Relaxed structures from a DFT study of atomic H adsorbed on Ru(0001) precovered with 1.9 dmbd per nm²

They can include metastable forms and reference structures, such as a clean host or a free molecule. Learned potentials proposed many of the starting structures, and made any amorphous part.

A slab (C18H31Ru100), relaxed in rev-vdW-DF2 with the first 50 atoms held:
149
Lattice="13.5531 0 0 -6.7765 11.7373 0 0 0 25" pbc="T T F"
Ru 0 1.565 6
Ru 2.711 1.565 6
Ru 5.421 1.565 6
Ru 8.132 1.565 6
Ru 10.842 1.565 6
Ru -1.355 3.912 6
Ru 1.355 3.912 6
Ru 4.066 3.912 6
Ru 6.777 3.912 6
Ru 9.487 3.912 6
Ru -2.711 6.26 6
Ru 0 6.26 6
Ru 2.711 6.26 6
Ru 5.421 6.26 6
Ru 8.132 6.26 6
Ru -4.066 8.607 6
Ru -1.355 8.607 6
Ru 1.355 8.607 6
Ru 4.066 8.607 6
Ru 6.776 8.607 6
Ru -5.421 10.955 6
Ru -2.711 10.955 6
Ru 0 10.955 6
Ru 2.711 10.955 6
Ru 5.421 10.955 6
Ru 1.355 0.782 8.138
Ru 4.066 0.782 8.138
Ru 6.777 0.782 8.138
Ru 9.487 0.782 8.138
Ru 12.198 0.782 8.138
Ru 0 3.13 8.138
Ru 2.711 3.13 8.138
Ru 5.421 3.13 8.138
Ru 8.132 3.13 8.138
Ru 10.843 3.13 8.138
Ru -1.355 5.477 8.138
Ru 1.355 5.477 8.138
Ru 4.066 5.477 8.138
Ru 6.777 5.477 8.138
Ru 9.487 5.477 8.138
Ru -2.711 7.825 8.138
Ru 0 7.825 8.138
Ru 2.711 7.825 8.138
Ru 5.421 7.825 8.138
Ru 8.132 7.825 8.138
Ru -4.066 10.172 8.138
Ru -1.355 10.172 8.138
Ru 1.355 10.172 8.138
Ru 4.066 10.172 8.138
Ru 6.777 10.172 8.138
Ru 1.352 3.91 10.232
Ru 8.126 6.257 10.228
Ru 0.001 10.957 10.225
Ru -0.009 1.558 10.265
Ru 2.708 1.572 10.284
Ru 5.43 1.568 10.271
Ru 8.121 1.554 10.278
Ru 10.849 1.571 10.253
Ru -1.353 3.918 10.293
Ru 4.064 3.913 10.286
Ru 6.761 3.903 10.269
Ru 9.498 3.924 10.277
Ru 0.009 6.248 10.281
Ru -2.719 6.262 10.253
Ru 2.706 6.264 10.267
Ru 5.433 6.275 10.284
Ru -4.074 8.601 10.285
Ru -1.359 8.614 10.277
Ru 1.372 8.597 10.276
Ru 4.072 8.604 10.291
Ru 6.785 8.611 10.267
Ru -5.418 10.957 10.282
Ru -2.714 10.956 10.282
Ru 2.711 10.966 10.284
Ru 5.407 10.968 10.273
Ru 1.339 0.757 12.348
Ru 4.048 0.809 12.347
Ru 12.212 0.772 12.328
Ru -0.016 3.098 12.346
Ru 2.745 3.138 12.35
Ru 5.393 3.147 12.328
Ru 8.143 3.147 12.331
Ru 10.846 3.151 12.331
Ru 6.774 5.449 12.332
Ru 4.09 5.469 12.32
Ru 9.494 5.493 12.332
Ru -0.008 7.831 12.339
Ru 2.703 7.845 12.329
Ru -2.702 7.857 12.318
Ru 1.38 10.146 12.339
Ru -4.045 10.171 12.346
Ru -1.375 10.192 12.336
Ru 4.058 10.192 12.326
Ru 6.756 10.214 12.324
Ru 6.756 0.765 12.436
Ru 1.384 5.462 12.441
Ru 8.122 7.833 12.428
Ru 9.479 0.816 12.463
Ru -1.342 5.503 12.466
Ru 5.379 7.851 12.463
H 2.701 0.008 13.443
C 1.196 3.971 14.08
C 7.923 6.377 14.109
C 0.168 11.042 14.091
C 9.226 2.241 14.155
H 8.367 3.011 14.243
H 0.34 3.196 14.22
C -1.073 6.918 14.171
H 1.025 10.277 14.229
H 7.064 5.636 14.276
H -0.209 7.679 14.26
C 7.327 0.653 14.503
C 8.814 0.898 14.53
H 2.108 3.532 14.545
C 0.814 5.316 14.507
C -0.671 5.567 14.528
H 8.838 5.913 14.54
C 5.118 7.359 14.588
C 7.657 7.747 14.55
C 6.258 8.224 14.599
H -0.749 10.61 14.553
H 10.117 2.662 14.655
H -1.954 7.345 14.678
H 6.701 10.385 14.708
H 5.231 6.289 14.797
H 4.192 7.782 14.989
H 5.012 9.932 15.063
C 6.055 9.609 15.174
H -3.897 7.968 15.33
H -4.823 9.476 15.35
H 5.413 1.134 15.397
H 6.577 2.471 15.439
H 2.717 5.748 15.443
H 10.699 0.392 15.471
C 6.477 1.377 15.527
H -1.347 3.736 15.495
H -2.56 5.038 15.457
H 1.579 7.114 15.466
C 8.654 8.388 15.492
H 2.728 10.811 15.498
C 9.627 0.165 15.576
C -1.485 4.825 15.569
C 1.657 6.018 15.55
H 6.306 9.608 16.253
H 8.367 8.198 16.545
H 9.306 0.469 16.591
H 6.781 1.09 16.552
H -1.178 5.135 16.587
H 1.33 5.733 16.569

A slab (C18H31Ru100), relaxed in rev-vdW-DF2 with the first 50 atoms held:
149
Lattice="13.5531 0 0 -6.7765 11.7373 0 0 0 25" pbc="T T F"
Ru 0 1.565 6
Ru 2.711 1.565 6
Ru 5.421 1.565 6
Ru 8.132 1.565 6
Ru 10.842 1.565 6
Ru -1.355 3.912 6
Ru 1.355 3.912 6
Ru 4.066 3.912 6
Ru 6.777 3.912 6
Ru 9.487 3.912 6
Ru -2.711 6.26 6
Ru 0 6.26 6
Ru 2.711 6.26 6
Ru 5.421 6.26 6
Ru 8.132 6.26 6
Ru -4.066 8.607 6
Ru -1.355 8.607 6
Ru 1.355 8.607 6
Ru 4.066 8.607 6
Ru 6.776 8.607 6
Ru -5.421 10.955 6
Ru -2.711 10.955 6
Ru 0 10.955 6
Ru 2.711 10.955 6
Ru 5.421 10.955 6
Ru 1.355 0.782 8.138
Ru 4.066 0.782 8.138
Ru 6.777 0.782 8.138
Ru 9.487 0.782 8.138
Ru 12.198 0.782 8.138
Ru 0 3.13 8.138
Ru 2.711 3.13 8.138
Ru 5.421 3.13 8.138
Ru 8.132 3.13 8.138
Ru 10.843 3.13 8.138
Ru -1.355 5.477 8.138
Ru 1.355 5.477 8.138
Ru 4.066 5.477 8.138
Ru 6.777 5.477 8.138
Ru 9.487 5.477 8.138
Ru -2.711 7.825 8.138
Ru 0 7.825 8.138
Ru 2.711 7.825 8.138
Ru 5.421 7.825 8.138
Ru 8.132 7.825 8.138
Ru -4.066 10.172 8.138
Ru -1.355 10.172 8.138
Ru 1.355 10.172 8.138
Ru 4.066 10.172 8.138
Ru 6.777 10.172 8.138
Ru 1.352 3.91 10.233
Ru -2.725 6.267 10.248
Ru 5.429 6.26 10.238
Ru 0.003 10.957 10.227
Ru -0.011 1.557 10.263
Ru 2.71 1.572 10.281
Ru 5.434 1.569 10.265
Ru 8.123 1.557 10.278
Ru 10.853 1.57 10.258
Ru -1.351 3.921 10.293
Ru 4.064 3.914 10.282
Ru 6.773 3.907 10.273
Ru 9.499 3.927 10.276
Ru 0.009 6.249 10.28
Ru 2.709 6.263 10.278
Ru 8.133 6.27 10.278
Ru -4.063 8.608 10.26
Ru -1.355 8.615 10.276
Ru 1.373 8.597 10.272
Ru 4.071 8.607 10.28
Ru 6.766 8.599 10.278
Ru -5.416 10.959 10.276
Ru -2.708 10.955 10.286
Ru 2.713 10.963 10.288
Ru 5.404 10.969 10.273
Ru 1.347 0.791 12.339
Ru 4.052 0.813 12.345
Ru 12.217 0.771 12.332
Ru -0.011 3.098 12.348
Ru 2.75 3.142 12.341
Ru 5.394 3.116 12.322
Ru 8.152 3.169 12.338
Ru 10.847 3.15 12.336
Ru 4.073 5.476 12.341
Ru 6.801 5.457 12.342
Ru 9.499 5.495 12.324
Ru -2.708 7.835 12.324
Ru -0.006 7.834 12.335
Ru 2.711 7.852 12.33
Ru 1.39 10.141 12.34
Ru -1.364 10.196 12.338
Ru 4.07 10.18 12.337
Ru 6.768 10.209 12.348
Ru 6.761 0.763 12.441
Ru 9.481 0.813 12.447
Ru 5.392 7.809 12.444
Ru -4.026 10.171 12.351
Ru -1.358 5.506 12.458
Ru 1.381 5.46 12.45
Ru 8.114 7.851 12.451
H 2.72 0.049 13.424
C 1.162 3.999 14.107
C 5.596 6.338 14.098
C 0.195 11.041 14.1
C 9.256 2.241 14.154
H 0.312 3.217 14.229
H 6.454 5.572 14.235
C -1.114 6.942 14.15
C 7.872 9.274 14.165
H 1.05 10.271 14.231
H 8.408 3.013 14.262
H -0.249 7.699 14.252
H 7.033 10.06 14.261
C 7.364 0.649 14.506
C 8.852 0.892 14.519
C 0.764 5.34 14.516
C -0.722 5.589 14.521
C 5.975 7.686 14.51
C 7.459 7.931 14.524
H 10.156 2.654 14.644
H 2.07 3.569 14.58
H 4.688 5.895 14.563
H -2.002 7.375 14.646
H -0.719 10.614 14.569
H -4.783 9.68 14.661
H 10.751 0.368 15.422
H 5.456 1.137 15.412
H 6.626 2.471 15.444
H -2.622 5.066 15.427
H 8.191 6.082 15.426
H 1.529 7.156 15.449
H 4.066 8.179 15.407
H 2.782 10.79 15.45
C 9.68 0.143 15.542
C 6.522 1.378 15.534
H -1.4 3.771 15.508
H 2.646 5.776 15.495
C 8.282 7.173 15.547
H -4.205 7.43 15.462
C 5.134 8.405 15.544
H 5.254 9.497 15.475
C -1.548 4.861 15.561
C 1.587 6.062 15.563
H 9.376 0.434 16.567
H 6.833 1.091 16.558
H -1.259 5.19 16.578
H 1.228 5.807 16.579
H 7.949 7.43 16.572
H 5.429 8.095 16.566

A slab (C18H31Ru100), relaxed in rev-vdW-DF2 with the first 50 atoms held:
149
Lattice="13.5531 0 0 -6.7765 11.7373 0 0 0 25" pbc="T T F"
Ru 0 1.565 6
Ru 2.711 1.565 6
Ru 5.421 1.565 6
Ru 8.132 1.565 6
Ru 10.842 1.565 6
Ru -1.355 3.912 6
Ru 1.355 3.912 6
Ru 4.066 3.912 6
Ru 6.777 3.912 6
Ru 9.487 3.912 6
Ru -2.711 6.26 6
Ru 0 6.26 6
Ru 2.711 6.26 6
Ru 5.421 6.26 6
Ru 8.132 6.26 6
Ru -4.066 8.607 6
Ru -1.355 8.607 6
Ru 1.355 8.607 6
Ru 4.066 8.607 6
Ru 6.776 8.607 6
Ru -5.421 10.955 6
Ru -2.711 10.955 6
Ru 0 10.955 6
Ru 2.711 10.955 6
Ru 5.421 10.955 6
Ru 1.355 0.782 8.138
Ru 4.066 0.782 8.138
Ru 6.777 0.782 8.138
Ru 9.487 0.782 8.138
Ru 12.198 0.782 8.138
Ru 0 3.13 8.138
Ru 2.711 3.13 8.138
Ru 5.421 3.13 8.138
Ru 8.132 3.13 8.138
Ru 10.843 3.13 8.138
Ru -1.355 5.477 8.138
Ru 1.355 5.477 8.138
Ru 4.066 5.477 8.138
Ru 6.777 5.477 8.138
Ru 9.487 5.477 8.138
Ru -2.711 7.825 8.138
Ru 0 7.825 8.138
Ru 2.711 7.825 8.138
Ru 5.421 7.825 8.138
Ru 8.132 7.825 8.138
Ru -4.066 10.172 8.138
Ru -1.355 10.172 8.138
Ru 1.355 10.172 8.138
Ru 4.066 10.172 8.138
Ru 6.777 10.172 8.138
Ru 5.418 1.559 10.228
Ru -4.072 8.61 10.227
Ru 2.708 10.96 10.225
Ru -0.002 1.56 10.276
Ru 2.715 1.578 10.282
Ru 8.119 1.579 10.277
Ru 10.851 1.555 10.281
Ru -1.358 3.906 10.274
Ru 1.364 3.906 10.285
Ru 4.077 3.911 10.265
Ru 6.774 3.91 10.271
Ru 9.49 3.922 10.292
Ru -2.705 6.269 10.265
Ru 0.003 6.261 10.28
Ru 2.711 6.256 10.277
Ru 5.426 6.264 10.285
Ru 8.145 6.256 10.289
Ru -1.365 8.607 10.27
Ru 1.354 8.614 10.28
Ru 4.073 8.618 10.27
Ru 6.762 8.61 10.274
Ru -2.715 10.937 10.271
Ru 5.417 10.95 10.268
Ru -5.416 10.963 10.282
Ru 0.003 10.956 10.281
Ru 4.067 0.744 12.335
Ru 1.387 0.765 12.314
Ru 6.768 0.791 12.341
Ru 9.46 0.808 12.333
Ru 8.147 3.119 12.323
Ru 10.837 3.11 12.319
Ru -0.011 3.151 12.318
Ru -1.324 5.451 12.325
Ru 1.334 5.487 12.34
Ru 4.087 5.511 12.327
Ru 6.768 5.497 12.323
Ru 0.011 7.841 12.344
Ru 2.722 7.812 12.337
Ru 5.424 7.802 12.327
Ru 8.098 7.83 12.337
Ru -4.058 10.187 12.343
Ru -1.308 10.159 12.319
Ru 1.332 10.18 12.346
Ru 6.785 10.17 12.318
Ru 5.424 3.131 12.431
Ru -2.703 7.827 12.412
Ru 4.072 10.171 12.414
Ru 12.241 0.805 12.479
Ru 2.678 3.156 12.468
Ru 9.494 5.439 12.468
H 1.36 7.063 13.44
C 5.189 1.669 14.107
C -4.072 8.412 14.087
C 2.891 11.07 14.09
H 9.471 0.45 14.267
H 4.32 0.931 14.264
H 8.424 8.003 14.273
C 4.929 3.039 14.546
C -2.984 7.538 14.534
H -4.039 9.442 14.51
H 2.023 10.519 14.518
C 4.201 10.589 14.535
H 6.092 1.196 14.55
C 11.949 1.232 14.613
C 2.386 2.665 14.588
C 3.531 3.529 14.595
C 9.029 5.488 14.616
C -3.223 6.082 14.604
C 5.33 11.545 14.599
H -1.109 5.438 14.67
H 3.986 5.686 14.723
H 6.943 10.048 14.682
H 2.502 1.597 14.804
H 10.97 1.672 14.828
H 8.147 6.098 14.835
H -0.771 1.803 15.034
H 1.464 3.093 14.996
H 8.97 4.476 15.026
H -2.307 4.18 15.098
H 2.298 5.242 15.09
H -6.117 11.721 15.085
C 3.341 4.909 15.188
C -2.087 5.254 15.168
H -1.819 9.214 15.233
C 6.618 10.993 15.172
H 6.937 3.24 15.301
H -0.948 7.677 15.316
H 3.354 8.741 15.257
H 5.123 8.767 15.312
H 6.011 4.754 15.355
C -1.937 8.142 15.447
C 5.939 3.664 15.485
C 4.224 9.384 15.454
H -1.935 5.509 16.234
H 6.479 10.749 16.243
H 3.603 4.893 16.264
H 5.665 3.463 16.539
H -2.235 8.024 16.507
H 4.19 9.705 16.513

A slab (C18H31Ru100), relaxed in rev-vdW-DF2 with the first 50 atoms held:
149
Lattice="13.5531 0 0 -6.7765 11.7373 0 0 0 25" pbc="T T F"
Ru 0 1.565 6
Ru 2.711 1.565 6
Ru 5.421 1.565 6
Ru 8.132 1.565 6
Ru 10.842 1.565 6
Ru -1.355 3.912 6
Ru 1.355 3.912 6
Ru 4.066 3.912 6
Ru 6.777 3.912 6
Ru 9.487 3.912 6
Ru -2.711 6.26 6
Ru 0 6.26 6
Ru 2.711 6.26 6
Ru 5.421 6.26 6
Ru 8.132 6.26 6
Ru -4.066 8.607 6
Ru -1.355 8.607 6
Ru 1.355 8.607 6
Ru 4.066 8.607 6
Ru 6.776 8.607 6
Ru -5.421 10.955 6
Ru -2.711 10.955 6
Ru 0 10.955 6
Ru 2.711 10.955 6
Ru 5.421 10.955 6
Ru 1.355 0.782 8.138
Ru 4.066 0.782 8.138
Ru 6.777 0.782 8.138
Ru 9.487 0.782 8.138
Ru 12.198 0.782 8.138
Ru 0 3.13 8.138
Ru 2.711 3.13 8.138
Ru 5.421 3.13 8.138
Ru 8.132 3.13 8.138
Ru 10.843 3.13 8.138
Ru -1.355 5.477 8.138
Ru 1.355 5.477 8.138
Ru 4.066 5.477 8.138
Ru 6.777 5.477 8.138
Ru 9.487 5.477 8.138
Ru -2.711 7.825 8.138
Ru 0 7.825 8.138
Ru 2.711 7.825 8.138
Ru 5.421 7.825 8.138
Ru 8.132 7.825 8.138
Ru -4.066 10.172 8.138
Ru -1.355 10.172 8.138
Ru 1.355 10.172 8.138
Ru 4.066 10.172 8.138
Ru 6.777 10.172 8.138
Ru -4.07 8.606 10.23
Ru 2.711 10.957 10.222
Ru -0.002 1.556 10.28
Ru 2.715 1.569 10.267
Ru 5.411 1.561 10.266
Ru 8.131 1.574 10.274
Ru 10.856 1.556 10.277
Ru -1.355 3.904 10.268
Ru 1.358 3.91 10.281
Ru 4.069 3.908 10.265
Ru 6.781 3.912 10.265
Ru 9.493 3.92 10.298
Ru -2.7 6.266 10.266
Ru 0.005 6.259 10.278
Ru 2.718 6.254 10.284
Ru 5.424 6.256 10.273
Ru 8.151 6.26 10.286
Ru -1.364 8.605 10.281
Ru 1.356 8.608 10.284
Ru 4.073 8.613 10.272
Ru 6.765 8.605 10.269
Ru 0.001 10.945 10.275
Ru 5.42 10.946 10.266
Ru -5.415 10.961 10.268
Ru -2.709 10.964 10.284
Ru 1.371 0.763 12.308
Ru 6.795 0.777 12.33
Ru 9.492 0.788 12.325
Ru 0.014 3.139 12.32
Ru 2.686 3.15 12.332
Ru 8.16 3.109 12.33
Ru 10.843 3.107 12.317
Ru -1.317 5.443 12.33
Ru 4.082 5.494 12.327
Ru 6.757 5.518 12.32
Ru 0.015 7.838 12.347
Ru 2.73 7.793 12.348
Ru 5.427 7.788 12.324
Ru 8.106 7.83 12.336
Ru -4.069 10.173 12.332
Ru -1.309 10.159 12.318
Ru 1.343 10.165 12.346
Ru 6.79 10.162 12.314
Ru 4.051 0.753 12.447
Ru 5.445 3.124 12.418
Ru 1.365 5.465 12.356
Ru -2.699 7.821 12.414
Ru 4.075 10.164 12.415
Ru 12.253 0.798 12.485
Ru 9.497 5.439 12.472
H 1.365 7.042 13.443
C 6.621 2.268 14.133
C -4.052 8.403 14.101
C 2.906 11.063 14.09
H 9.494 0.448 14.255
H 6.756 1.151 14.312
H 8.445 8.004 14.288
C -2.968 7.518 14.535
H -4.01 9.431 14.525
H 2.036 10.517 14.521
C 4.215 10.585 14.539
C 4.254 0.51 14.619
C 11.955 1.229 14.617
C 4.167 1.938 14.628
C 5.334 2.821 14.558
H 7.51 2.781 14.555
H -1.119 5.381 14.642
C 9.018 5.49 14.614
C -3.224 6.064 14.597
C 5.342 11.543 14.607
H 2.582 3.485 14.656
H 6.951 10.046 14.719
H 10.974 1.665 14.83
H 8.148 6.115 14.84
H 5.205 0.028 14.863
H -0.768 1.809 15.033
H 8.95 4.483 15.037
H -3.39 11.722 15.03
H 2.057 1.837 15.107
H -2.339 4.146 15.078
C -2.099 5.216 15.147
H -6.106 11.722 15.091
C 2.892 2.546 15.168
H 6.233 4.679 15.188
H -1.777 9.174 15.238
C 6.628 10.997 15.194
H 4.466 4.699 15.261
H -0.927 7.623 15.305
H 3.37 8.736 15.264
H 5.138 8.766 15.325
C 5.351 4.065 15.42
C -1.907 8.101 15.444
C 4.237 9.383 15.461
H 3.038 2.821 16.231
H -1.927 5.465 16.212
H 6.486 10.777 16.269
H 5.391 3.791 16.493
H -2.201 7.983 16.506
H 4.199 9.708 16.519
